Relaxed structures from a DFT study of these cases:
- solid Ru(C9H12)(C10H8) (C9H12 has SMILES C1=CC2CC=CC(C1)C2, C10H8 has SMILES c1ccc2ccccc2c1); molecular crystal, 2 formula units per primitive cell
- gaseous Ru(C9H12)(C10H8) (C9H12 has SMILES C1=CC2CC=CC(C1)C2, C10H8 has SMILES c1ccc2ccccc2c1); 2 formula units per primitive cell

They can include metastable forms, forms that only their symmetry keeps from distorting, and reference structures, such as a clean host or a free molecule. Many lattices were held, and may come from another functional.

The crystal (Ru(C9H12)(C10H8)), relaxed in rev-vdW-DF2 with the lattice free:
{"group": "P-1", "cell": {"a": 7.309, "b": 9.988, "c": 10.644, "alpha": 108.84, "beta": 93.98, "gamma": 107.15}, "sites": [["C", "2i", 0.0292, 0.1781, 0.8738], ["C", "2i", 0.0368, 0.8908, 0.6183], ["C", "2i", 0.0385, 0.2546, 0.3563], ["C", "2i", 0.123, 0.2368, 0.7808], ["C", "2i", 0.142, 0.7164, 0.6947], ["C", "2i", 0.1421, 0.1747, 0.9855], ["C", "2i", 0.2248, 0.9359, 0.5826], ["C", "2i", 0.2546, 0.6889, 0.5778], ["C", "2i", 0.2593, 0.5647, 0.1451], ["C", "2i", 0.2639, 0.8577, 0.8153], ["C", "2i", 0.3304, 0.3127, 0.8074], ["C", "2i", 0.3477, 0.2273, 0.0013], ["C", "2i", 0.3477, 0.6346, 0.0619], ["C", "2i", 0.3583, 0.8405, 0.5653], ["C", "2i", 0.373, 0.5527, 0.2515], ["C", "2i", 0.4267, 0.386, 0.7241], ["C", "2i", 0.4456, 0.3046, 0.9187], ["C", "2i", 0.4507, 0.9537, 0.8098], ["C", "2i", 0.4663, 0.0757, 0.319], ["H", "2i", 0.0355, 0.2328, 0.6909], ["H", "2i", 0.0714, 0.1264, 0.0556], ["H", "2i", 0.0736, 0.0674, 0.4144], ["H", "2i", 0.1004, 0.5176, 0.1285], ["H", "2i", 0.1005, 0.6177, 0.7263], ["H", "2i", 0.1266, 0.3498, 0.449], ["H", "2i", 0.1295, 0.8699, 0.1446], ["H", "2i", 0.1343, 0.2434, 0.2805], ["H", "2i", 0.1515, 0.6106, 0.4839], ["H", "2i", 0.2363, 0.8542, 0.9145], ["H", "2i", 0.2513, 0.0139, 0.528], ["H", "2i", 0.2611, 0.6432, 0.9785], ["H", "2i", 0.3011, 0.4958, 0.3157], ["H", "2i", 0.3388, 0.3924, 0.64], ["H", "2i", 0.3635, 0.6367, 0.5953], ["H", "2i", 0.3674, 0.1423, 0.3225], ["H", "2i", 0.3799, 0.968, 0.3264], ["H", "2i", 0.4056, 0.8231, 0.4666], ["H", "2i", 0.4361, 0.2174, 0.0829], ["H", "2i", 0.4435, 0.9839, 0.0954], ["Ru", "2i", 0.2399, 0.0592, 0.7929]]}

A free molecule (19 C, 20 H and 1 Ru atoms), relaxed in rev-vdW-DF2:
40
pbc="F F F"
H 2.171 -2.491 3.632
H 2.186 -4.075 1.707
H 2.168 -0.043 3.243
H 2.179 -3.214 -0.622
H -3.936 0.864 0.369
H -3.902 0.42 -1.353
H -2.738 -0.259 2.035
H -1.348 -1.308 1.664
H -1.033 2.319 -2.467
H -2.484 1.397 -2.929
H -2.825 2.725 -0.762
H -3.065 -1.541 -0.154
H -0.478 1.06 2.177
H -0.344 -0.115 -2.911
H -0.721 2.772 0.435
H -0.914 -1.811 -1.234
H 2.29 2.8 -0.682
H 2.236 1.2 -2.625
H 2.068 1.898 1.652
H 2.026 -1.264 -2.209
C 2.184 -2.101 2.613
C 2.193 -2.999 1.521
C 2.184 -0.738 2.399
C 2.191 -2.524 0.226
C -3.267 0.608 -0.471
C -1.907 -0.421 1.317
C -1.692 1.489 -2.157
C -2.295 1.756 -0.777
C -2.44 -0.632 -0.105
C -0.981 0.776 1.244
C -0.887 0.215 -2.016
C -1.144 1.779 0.237
C -1.233 -0.778 -1.043
C 2.245 1.722 -0.512
C 2.233 0.821 -1.601
C 2.135 1.207 0.807
C 2.109 -0.576 -1.363
C 2.21 -0.209 1.08
C 2.2 -1.128 -0.033
Ru 0.427 0.399 -0.331
